Relaxed point defects in Zn5Te4Se (P3m1)

Each is one defect in a periodic cell, named by the atoms that it adds and removes. Nearby atoms may have rearranged, and its site needn't be the most stable one. Unless it was free, the lattice is the bulk crystal's, which may come from another functional.

Si in place of one Te atom (Se8SiTe31Zn40, charge -2), relaxed in r2SCAN+rVV10:
80
Lattice="8.4617 0 0 4.2309 7.328 0 0 0 34.8023" pbc="T T T"
Zn 4.239 0.033 0.013
Zn 8.47 0.034 0.013
Zn 6.356 3.697 0.014
Zn 10.585 3.697 0.012
Te 2.112 3.644 2.643
Te 6.344 3.644 2.644
Te 4.228 7.309 2.644
Te 8.458 7.308 2.644
Zn 4.22 2.409 3.596
Zn 8.451 2.409 3.598
Zn 6.335 6.073 3.597
Zn 10.567 6.073 3.596
Se 4.232 2.463 6.026
Se 8.464 2.463 6.027
Se 6.346 6.126 6.026
Se 10.579 6.126 6.026
Zn 4.245 0.038 6.769
Zn 8.476 0.038 6.773
Zn 6.362 3.702 6.773
Zn 10.593 3.702 6.773
Te 6.319 3.642 9.373
Te 10.551 3.643 9.373
Te 8.427 7.301 9.367
Te 12.661 7.311 9.373
Zn 4.194 2.401 10.35
Zn 8.425 2.412 10.366
Zn 6.299 6.072 10.358
Zn 10.533 6.076 10.354
Se 4.262 2.449 12.747
Se 8.493 2.463 12.759
Se 6.371 6.122 12.755
Se 10.602 6.129 12.751
Zn 4.274 0.029 13.535
Zn 2.183 3.707 13.542
Zn 0.05 0.036 13.56
Zn 6.392 3.699 13.558
Te 8.448 0.044 16.129
Te 2.102 3.628 16.11
Te 6.392 3.597 16.125
Te 8.436 7.281 16.119
Zn 4.225 2.41 17.054
Zn 6.276 6.037 17.085
Zn 10.581 6.066 17.064
Zn 8.48 2.425 17.398
Te 4.247 2.472 19.647
Si 8.511 2.503 19.716
Te 6.28 6.084 19.686
Te 10.616 6.107 19.659
Zn 8.46 0.303 20.364
Zn 6.577 3.549 20.375
Zn 10.422 3.579 20.397
Zn 8.445 7.323 20.408
Te 6.34 3.643 23.149
Te 4.223 7.307 23.145
Te 8.455 7.307 23.14
Te 2.122 3.65 23.156
Zn 4.225 2.42 24.026
Zn 8.457 2.413 24.01
Zn 6.325 6.073 24.018
Zn 10.577 6.076 24.023
Te 4.232 2.461 26.736
Te 8.464 2.468 26.726
Te 6.347 6.131 26.728
Te 10.573 6.133 26.733
Zn 4.235 0.033 27.639
Zn 8.466 0.036 27.626
Zn 6.353 3.698 27.627
Zn 10.583 3.699 27.629
Te 2.115 3.65 30.316
Te 6.346 3.651 30.314
Te 4.231 7.313 30.314
Te 8.462 7.314 30.32
Zn 4.224 2.418 31.229
Zn 8.455 2.416 31.226
Zn 6.34 6.08 31.231
Zn 10.571 6.078 31.231
Te 4.233 2.464 33.886
Te 8.463 2.464 33.883
Te 6.347 6.127 33.887
Te 10.579 6.128 33.887

Si in place of one Te atom (Se8SiTe31Zn40), relaxed in r2SCAN+rVV10:
80
Lattice="8.4617 0 0 4.2309 7.328 0 0 0 34.8023" pbc="T T T"
Zn 4.243 0.029 0.022
Zn 8.464 0.035 0.007
Zn 6.35 3.699 0.019
Zn 10.593 3.693 0.01
Te 2.109 3.641 2.634
Te 6.337 3.648 2.64
Te 8.454 7.308 2.641
Te 12.681 7.31 2.632
Zn 4.216 2.411 3.578
Zn 8.446 2.411 3.573
Zn 6.326 6.08 3.574
Zn 10.564 6.072 3.576
Se 4.224 2.466 6.023
Se 8.46 2.466 6.019
Se 6.341 6.132 6.02
Se 10.573 6.128 6.021
Zn 4.238 0.041 6.736
Zn 8.468 0.041 6.734
Zn 6.354 3.704 6.728
Zn 10.583 3.706 6.742
Te 10.556 3.642 9.375
Te 6.322 3.651 9.359
Te 8.442 7.305 9.368
Te 12.668 7.313 9.365
Zn 4.209 2.411 10.305
Zn 8.422 2.417 10.303
Zn 6.312 6.081 10.3
Zn 10.55 6.076 10.312
Se 4.269 2.453 12.748
Se 8.473 2.457 12.744
Se 6.372 6.126 12.74
Se 10.608 6.108 12.756
Zn 4.272 0.023 13.45
Zn 2.155 3.668 13.439
Zn 0.051 0.032 13.455
Zn 6.39 3.709 13.469
Te 2.133 3.573 16.065
Te 6.371 3.707 16.115
Te 4.262 7.312 16.093
Te 8.495 7.301 16.089
Zn 10.608 6.013 16.927
Zn 4.278 2.414 17.007
Zn 8.445 2.412 17.052
Zn 6.37 6.132 17.121
Te 10.718 5.978 19.537
Te 4.317 2.451 19.635
Te 8.445 2.434 19.676
Te 6.408 6.246 19.771
Zn 8.711 7.315 20.475
Zn 2.141 3.589 20.56
Zn 6.386 3.768 20.598
Zn 8.429 0.001 20.758
Si 7.783 0.321 23.023
Te 5.11 0.002 23.112
Te 2.191 3.291 23.196
Te 6.39 4.009 23.23
Zn 4.485 2.405 24.097
Zn 8.306 2.305 24.178
Zn 5.032 6.026 24.185
Zn 10.912 5.609 24.327
Te 6.262 6.221 26.602
Te 4.266 2.453 26.736
Te 8.415 2.476 26.79
Te 10.58 6.041 26.862
Zn 4.209 0.024 27.631
Zn 2.122 3.593 27.733
Zn 6.336 3.811 27.661
Zn 8.462 0.039 27.76
Te 2.111 3.616 30.347
Te 6.322 3.678 30.301
Te 8.436 7.297 30.278
Te 8.439 0 30.366
Zn 10.541 6.067 31.243
Zn 4.229 2.397 31.255
Zn 8.418 2.443 31.268
Zn 6.322 6.088 31.273
Te 4.239 2.453 33.879
Te 8.457 2.473 33.891
Te 6.347 6.132 33.892
Te 10.573 6.122 33.874

Si in place of one Te atom (Se8SiTe31Zn40, charge -1, atomic moments summing to 0.5 μB), relaxed in r2SCAN+rVV10:
80
Lattice="8.4617 0 0 4.2309 7.328 0 0 0 34.8023" pbc="T T T"
Zn 4.247 0.029 0.004
Zn 8.476 0.031 -0.002
Zn 6.361 3.695 0
Zn 10.591 3.694 0.003
Te 2.115 3.643 2.638
Te 6.346 3.643 2.637
Te 4.229 7.307 2.635
Te 8.462 7.306 2.639
Zn 4.223 2.409 3.573
Zn 8.453 2.409 3.572
Zn 6.337 6.074 3.572
Zn 10.569 6.073 3.573
Se 4.229 2.464 6.021
Se 8.46 2.463 6.021
Se 6.344 6.128 6.021
Se 10.576 6.128 6.022
Zn 4.24 0.039 6.743
Zn 8.471 0.038 6.744
Zn 6.356 3.703 6.743
Zn 10.586 3.703 6.743
Te 6.331 3.642 9.368
Te 10.561 3.641 9.368
Te 8.445 7.306 9.368
Te 12.676 7.306 9.369
Zn 4.208 2.41 10.319
Zn 8.438 2.409 10.32
Zn 6.322 6.073 10.32
Zn 10.553 6.073 10.318
Se 4.266 2.457 12.748
Se 6.378 6.12 12.75
Se 10.607 6.118 12.748
Se 8.494 2.454 12.751
Zn 0.049 0.027 13.5
Zn 4.283 0.032 13.494
Zn 2.17 3.693 13.494
Zn 6.401 3.695 13.499
Te 2.124 3.633 16.104
Te 6.356 3.636 16.11
Te 4.237 7.297 16.106
Te 8.47 7.3 16.104
Zn 4.229 2.403 17.073
Zn 8.46 2.403 17.077
Zn 6.345 6.067 17.079
Zn 10.573 6.064 17.074
Te 8.491 2.408 19.667
Te 4.262 2.478 19.674
Te 10.592 6.136 19.667
Te 6.327 6.155 19.67
Zn 4.239 0.032 20.598
Zn 6.42 3.713 20.601
Zn 10.584 3.7 20.598
Zn 8.452 0.011 20.846
Te 6.379 3.644 23.219
Te 10.545 3.643 23.216
Si 4.234 7.324 23.179
Te 8.444 7.263 23.219
Zn 8.376 2.157 24.047
Zn 4.226 2.405 24.024
Zn 6.036 6.092 24.047
Zn 10.714 6.135 24.074
Te 4.249 2.458 26.711
Te 8.479 2.466 26.733
Te 6.367 6.117 26.727
Te 10.605 6.13 26.743
Zn 0.046 0.038 27.649
Zn 4.25 0.029 27.637
Zn 2.139 3.689 27.637
Zn 6.372 3.692 27.645
Te 2.125 3.641 30.305
Te 6.347 3.646 30.309
Te 4.235 7.31 30.313
Te 8.469 7.31 30.307
Zn 4.229 2.409 31.234
Zn 8.458 2.414 31.222
Zn 6.344 6.078 31.223
Zn 10.575 6.071 31.225
Te 4.239 2.46 33.882
Te 8.471 2.463 33.876
Te 6.356 6.126 33.877
Te 10.585 6.124 33.878

Bi in place of one Te atom (BiSe8Te31Zn40, charge +1), relaxed in r2SCAN+rVV10:
80
Lattice="8.4617 0 0 4.2309 7.328 0 0 0 34.8023" pbc="T T T"
Zn 4.239 0.039 0.043
Zn 8.473 0.041 0.042
Zn 6.361 3.708 0.033
Zn 10.584 3.705 0.043
Te 2.109 3.65 2.647
Te 6.343 3.651 2.641
Te 4.229 7.313 2.645
Te 8.459 7.313 2.647
Zn 4.218 2.415 3.584
Zn 8.446 2.414 3.588
Zn 6.334 6.077 3.589
Zn 10.565 6.078 3.589
Se 4.237 2.469 6.021
Se 8.466 2.468 6.023
Se 6.351 6.132 6.023
Se 10.583 6.133 6.023
Zn 4.247 0.041 6.716
Zn 8.478 0.041 6.719
Zn 6.362 3.705 6.719
Zn 10.594 3.705 6.715
Te 2.114 3.641 9.347
Te 6.348 3.642 9.349
Te 4.232 7.305 9.35
Te 8.462 7.305 9.346
Zn 4.223 2.408 10.262
Zn 8.456 2.407 10.272
Zn 6.34 6.073 10.271
Zn 10.57 6.072 10.268
Se 4.269 2.461 12.711
Se 8.501 2.46 12.723
Se 6.385 6.126 12.722
Se 10.615 6.125 12.718
Zn 0.05 0.03 13.395
Zn 4.285 0.035 13.387
Zn 2.172 3.696 13.387
Zn 6.396 3.695 13.386
Te 2.131 3.644 16.043
Te 6.35 3.638 16.042
Te 4.241 7.305 16.05
Te 8.474 7.312 16.045
Zn 8.464 2.417 16.93
Zn 6.352 6.07 16.934
Zn 10.574 6.073 16.95
Zn 4.227 2.409 16.969
Te 4.263 2.48 19.623
Te 8.488 2.479 19.568
Te 6.369 6.136 19.574
Te 10.579 6.128 19.606
Zn 4.241 0.041 20.51
Zn 8.475 0.042 20.49
Zn 2.135 3.696 20.511
Zn 6.4 3.714 20.511
Bi 0.039 0.017 23.134
Te 2.102 3.586 23.169
Te 6.337 3.641 23.166
Te 8.401 7.322 23.173
Zn 4.231 2.414 24.185
Zn 8.326 2.395 24.243
Zn 10.293 5.906 24.255
Zn 6.227 5.965 24.253
Te 4.244 2.469 26.788
Te 8.465 2.518 26.826
Te 6.389 6.114 26.828
Te 10.608 6.143 26.788
Zn 0.074 0.077 27.727
Zn 4.272 0.053 27.765
Zn 2.153 3.711 27.764
Zn 6.348 3.7 27.797
Te 12.682 7.317 30.333
Te 6.331 3.646 30.385
Te 2.114 3.655 30.358
Te 8.458 7.323 30.359
Zn 4.207 2.417 31.326
Zn 8.449 2.411 31.294
Zn 6.32 6.086 31.291
Zn 10.562 6.082 31.304
Te 4.232 2.472 33.919
Te 8.466 2.468 33.895
Te 6.347 6.14 33.893
Te 10.579 6.136 33.904

Bi in place of one Te atom (BiSe18Te71Zn90, charge -1), relaxed in r2SCAN+rVV10:
180
Lattice="12.6926 0 0 6.3463 10.9921 0 0 0 34.8023" pbc="T T T"
Zn 4.234 0.03 0.006
Zn 8.467 0.03 0.006
Zn 12.696 0.031 0.007
Zn 6.349 3.693 0.006
Zn 10.581 3.694 0.007
Zn 14.81 3.693 0.007
Zn 8.465 7.358 0.005
Zn 12.695 7.358 0.004
Zn 16.926 7.357 0.005
Te 2.112 3.643 2.634
Te 6.341 3.642 2.633
Te 10.571 3.642 2.635
Te 4.228 7.307 2.633
Te 8.456 7.308 2.633
Te 12.687 7.305 2.631
Te 6.342 10.974 2.635
Te 10.574 10.97 2.634
Te 14.804 10.968 2.633
Zn 4.225 2.415 3.571
Zn 8.455 2.414 3.57
Zn 12.686 2.418 3.572
Zn 6.34 6.079 3.57
Zn 10.569 6.08 3.57
Zn 14.802 6.08 3.569
Zn 8.455 9.744 3.57
Zn 12.687 9.741 3.569
Zn 16.919 9.744 3.57
Se 4.228 2.463 6.015
Se 8.459 2.463 6.014
Se 12.689 2.464 6.016
Se 6.344 6.127 6.013
Se 10.573 6.126 6.015
Se 14.805 6.126 6.014
Se 8.458 9.791 6.014
Se 12.69 9.79 6.012
Se 16.922 9.791 6.014
Zn 4.233 0.031 6.725
Zn 8.464 0.031 6.725
Zn 12.694 0.032 6.73
Zn 6.348 3.696 6.727
Zn 10.578 3.695 6.73
Zn 14.81 3.695 6.73
Zn 8.463 7.359 6.727
Zn 12.694 7.359 6.725
Zn 16.926 7.359 6.725
Te 10.554 3.65 9.358
Te 6.328 3.652 9.353
Te 14.79 3.651 9.358
Te 8.439 7.312 9.354
Te 12.674 7.315 9.352
Te 16.909 7.311 9.352
Te 10.562 10.975 9.352
Te 14.79 10.973 9.351
Te 19.024 10.979 9.359
Zn 4.213 2.421 10.296
Zn 8.436 2.419 10.297
Zn 12.669 2.426 10.305
Zn 6.325 6.087 10.304
Zn 10.554 6.091 10.298
Zn 14.787 6.092 10.297
Zn 8.444 9.749 10.298
Zn 16.902 9.749 10.297
Zn 12.672 9.751 10.304
Se 4.252 2.443 12.728
Se 8.471 2.443 12.729
Se 12.707 2.45 12.736
Se 6.361 6.112 12.74
Se 10.593 6.12 12.73
Se 14.821 6.119 12.729
Se 8.483 9.774 12.73
Se 12.707 9.776 12.741
Se 16.932 9.775 12.729
Zn 4.252 7.344 13.45
Zn 0.026 0.005 13.45
Zn 4.255 0.013 13.456
Zn 8.484 0.013 13.455
Zn 2.151 3.683 13.454
Zn 6.37 3.675 13.45
Zn 10.592 3.685 13.453
Zn 8.487 7.343 13.453
Zn 12.717 7.343 13.456
Te 2.116 3.643 16.062
Te 6.349 3.635 16.077
Te 10.58 3.641 16.061
Te 4.233 7.306 16.076
Te 8.467 7.308 16.08
Te 12.694 7.3 16.086
Te 6.346 10.966 16.057
Te 10.577 10.966 16.086
Te 14.808 10.965 16.085
Zn 4.219 2.421 17.016
Zn 8.472 2.42 17.017
Zn 12.691 2.409 17.048
Zn 6.347 6.076 17.01
Zn 10.575 6.067 17.025
Zn 14.81 6.069 17.021
Zn 8.447 9.748 17.021
Zn 12.69 9.737 17.018
Zn 16.934 9.745 17.016
Te 4.244 2.465 19.636
Te 8.462 2.466 19.638
Bi 12.713 2.463 19.642
Te 6.352 6.129 19.643
Te 10.575 6.112 19.645
Te 14.824 6.124 19.64
Te 8.459 9.788 19.643
Te 12.692 9.78 19.643
Te 16.929 9.783 19.637
Zn 4.226 0.03 20.544
Zn 8.472 0.028 20.541
Zn 6.353 3.678 20.546
Zn 12.699 7.33 20.542
Zn 8.486 7.363 20.542
Zn 16.917 7.362 20.546
Zn 12.695 0.054 20.558
Zn 10.621 3.658 20.554
Zn 14.797 3.673 20.556
Te 2.124 3.644 23.214
Te 6.348 3.633 23.196
Te 10.569 3.646 23.214
Te 4.229 7.306 23.195
Te 8.468 7.305 23.194
Te 12.696 7.296 23.191
Te 6.347 10.953 23.214
Te 10.572 10.971 23.193
Te 14.815 10.97 23.191
Zn 4.223 2.417 24.122
Zn 8.468 2.415 24.12
Zn 12.69 2.41 24.089
Zn 6.347 6.076 24.108
Zn 10.578 6.071 24.118
Zn 14.808 6.069 24.121
Zn 8.456 9.742 24.12
Zn 12.691 9.74 24.099
Zn 16.928 9.742 24.123
Te 12.696 2.466 26.749
Te 12.693 9.797 26.749
Te 4.236 2.461 26.767
Te 8.46 2.461 26.767
Te 6.348 6.128 26.757
Te 10.582 6.134 26.765
Te 14.806 6.135 26.767
Te 8.467 9.79 26.766
Te 16.92 9.79 26.769
Zn 4.235 0.027 27.686
Zn 8.461 0.028 27.686
Zn 12.696 0.033 27.673
Zn 6.349 3.693 27.685
Zn 10.584 3.691 27.672
Zn 14.808 3.692 27.673
Zn 8.466 7.356 27.683
Zn 12.694 7.364 27.686
Zn 16.926 7.356 27.685
Te 2.114 3.638 30.316
Te 6.348 3.638 30.326
Te 10.579 3.638 30.316
Te 4.233 7.302 30.325
Te 8.462 7.302 30.323
Te 12.693 7.305 30.327
Te 6.347 10.969 30.318
Te 10.578 10.967 30.326
Te 14.809 10.968 30.326
Zn 4.228 2.412 31.246
Zn 8.464 2.413 31.247
Zn 12.691 2.411 31.245
Zn 6.346 6.074 31.248
Zn 10.576 6.073 31.245
Zn 14.807 6.072 31.245
Zn 8.459 9.739 31.246
Zn 12.692 9.74 31.249
Zn 16.924 9.739 31.246
Te 4.232 2.466 33.881
Te 8.464 2.466 33.881
Te 12.694 2.467 33.88
Te 6.348 6.128 33.881
Te 10.578 6.129 33.879
Te 14.809 6.129 33.879
Te 8.463 9.795 33.881
Te 12.695 9.795 33.883
Te 16.928 9.794 33.881

Bi in place of one Te atom (BiSe18Te71Zn90, atomic moments summing to 0.7 μB), relaxed in r2SCAN+rVV10:
180
Lattice="12.6926 0 0 6.3463 10.9921 0 0 0 34.8023" pbc="T T T"
Zn 4.235 0.033 0.019
Zn 8.468 0.032 0.02
Zn 12.697 0.032 0.022
Zn 6.353 3.695 0.019
Zn 10.584 3.696 0.021
Zn 14.812 3.696 0.02
Zn 8.47 7.359 0.022
Zn 12.7 7.36 0.02
Zn 16.93 7.359 0.021
Te 2.115 3.649 2.649
Te 6.346 3.646 2.648
Te 12.692 7.312 2.649
Te 10.576 10.976 2.648
Te 14.808 10.974 2.649
Te 10.576 3.648 2.65
Te 4.231 7.312 2.65
Te 8.46 7.312 2.651
Te 6.346 10.978 2.651
Zn 4.228 2.421 3.585
Zn 8.46 2.42 3.584
Zn 12.69 2.423 3.585
Zn 6.344 6.083 3.584
Zn 10.575 6.085 3.584
Zn 14.806 6.085 3.585
Zn 8.459 9.75 3.585
Zn 12.69 9.749 3.583
Zn 16.922 9.749 3.585
Se 4.227 2.47 6.035
Se 8.46 2.47 6.034
Se 12.69 2.47 6.035
Se 6.344 6.133 6.033
Se 10.575 6.133 6.034
Se 14.806 6.133 6.035
Se 8.459 9.798 6.035
Se 12.69 9.798 6.032
Se 16.922 9.798 6.035
Zn 4.231 0.037 6.74
Zn 8.462 0.037 6.738
Zn 12.693 0.038 6.744
Zn 6.346 3.701 6.738
Zn 10.578 3.701 6.744
Zn 14.808 3.701 6.744
Zn 8.462 7.365 6.739
Zn 12.693 7.366 6.738
Zn 16.925 7.365 6.739
Te 6.334 3.658 9.372
Te 10.562 3.658 9.38
Te 14.8 3.66 9.38
Te 8.446 7.317 9.373
Te 12.682 7.322 9.373
Te 16.916 7.32 9.373
Te 10.572 10.981 9.375
Te 14.798 10.984 9.372
Te 19.032 10.984 9.381
Zn 4.221 2.427 10.307
Zn 8.443 2.428 10.307
Zn 12.679 2.434 10.309
Zn 6.332 6.092 10.314
Zn 10.563 6.1 10.306
Zn 14.796 6.1 10.307
Zn 8.455 9.753 10.306
Zn 12.684 9.758 10.313
Zn 16.909 9.757 10.306
Se 4.269 2.457 12.753
Se 8.483 2.458 12.753
Se 12.722 2.462 12.755
Se 6.377 6.126 12.764
Se 10.609 6.13 12.751
Se 14.839 6.131 12.754
Se 8.498 9.788 12.751
Se 12.726 9.791 12.763
Se 16.948 9.784 12.752
Zn 0.037 0.015 13.447
Zn 2.166 3.694 13.443
Zn 10.604 3.694 13.447
Zn 4.273 0.026 13.455
Zn 8.505 0.028 13.458
Zn 6.386 3.691 13.459
Zn 4.27 7.355 13.459
Zn 8.505 7.356 13.455
Zn 12.733 7.356 13.455
Te 6.362 3.647 16.109
Te 2.134 3.652 16.073
Te 10.583 3.657 16.073
Te 4.245 7.32 16.108
Te 8.467 7.315 16.097
Te 12.7 7.314 16.102
Te 6.357 10.968 16.071
Te 10.59 10.972 16.103
Te 14.824 10.982 16.105
Zn 4.234 2.422 17.012
Zn 8.485 2.432 17.03
Zn 12.7 2.421 17.001
Zn 6.354 6.087 17.028
Zn 10.577 6.08 17.024
Zn 14.815 6.081 17.01
Zn 8.459 9.753 17.027
Zn 12.706 9.753 17.026
Zn 16.941 9.761 17.035
Bi 12.726 2.464 19.624
Te 4.258 2.469 19.655
Te 8.55 2.485 19.665
Te 6.38 6.127 19.664
Te 14.836 6.144 19.653
Te 10.606 6.178 19.655
Te 8.521 9.772 19.659
Te 12.755 9.829 19.663
Te 16.999 9.812 19.667
Zn 0.121 0.045 20.624
Zn 4.276 0.024 20.599
Zn 8.54 0.042 20.595
Zn 6.416 3.694 20.598
Zn 10.682 3.782 20.629
Zn 4.287 7.371 20.598
Zn 8.507 7.362 20.608
Zn 12.727 7.389 20.596
Zn 2.207 3.75 20.674
Te 4.258 0.002 23.227
Te 8.498 0.011 23.225
Te 6.372 3.667 23.224
Te 4.258 7.33 23.225
Te 8.492 7.333 23.236
Te 12.724 7.347 23.225
Te 6.376 10.974 23.25
Te 2.144 3.674 23.268
Te 10.596 3.69 23.25
Zn 4.262 2.434 24.166
Zn 8.488 2.446 24.163
Zn 12.696 2.424 24.156
Zn 6.374 6.108 24.159
Zn 10.611 6.123 24.173
Zn 14.832 6.126 24.17
Zn 8.488 9.769 24.173
Zn 12.726 9.785 24.16
Zn 16.947 9.767 24.167
Te 4.254 2.469 26.79
Te 8.484 2.468 26.788
Te 12.713 2.469 26.785
Te 6.368 6.132 26.785
Te 10.597 6.136 26.797
Te 14.828 6.136 26.795
Te 8.483 9.797 26.799
Te 12.712 9.801 26.789
Te 16.942 9.796 26.793
Zn 0.02 0.031 27.715
Zn 4.25 0.03 27.718
Zn 8.48 0.03 27.718
Zn 2.136 3.692 27.712
Zn 6.37 3.693 27.716
Zn 10.599 3.692 27.714
Zn 4.254 7.356 27.717
Zn 8.48 7.357 27.72
Zn 12.711 7.36 27.718
Te 10.585 3.65 30.342
Te 2.12 3.65 30.339
Te 6.352 3.651 30.342
Te 4.238 7.315 30.344
Te 8.467 7.313 30.346
Te 12.699 7.315 30.344
Te 6.352 10.979 30.343
Te 10.582 10.98 30.344
Te 14.813 10.979 30.344
Zn 4.233 2.424 31.267
Zn 8.466 2.423 31.267
Zn 12.696 2.422 31.268
Zn 6.349 6.086 31.271
Zn 10.581 6.085 31.268
Zn 14.812 6.086 31.267
Zn 8.464 9.75 31.268
Zn 12.695 9.751 31.269
Zn 16.927 9.751 31.268
Te 4.236 2.471 33.895
Te 8.47 2.471 33.894
Te 12.698 2.469 33.895
Te 6.354 6.133 33.898
Te 10.585 6.133 33.896
Te 14.815 6.134 33.895
Te 8.465 9.797 33.896
Te 12.698 9.8 33.897
Te 16.929 9.797 33.896
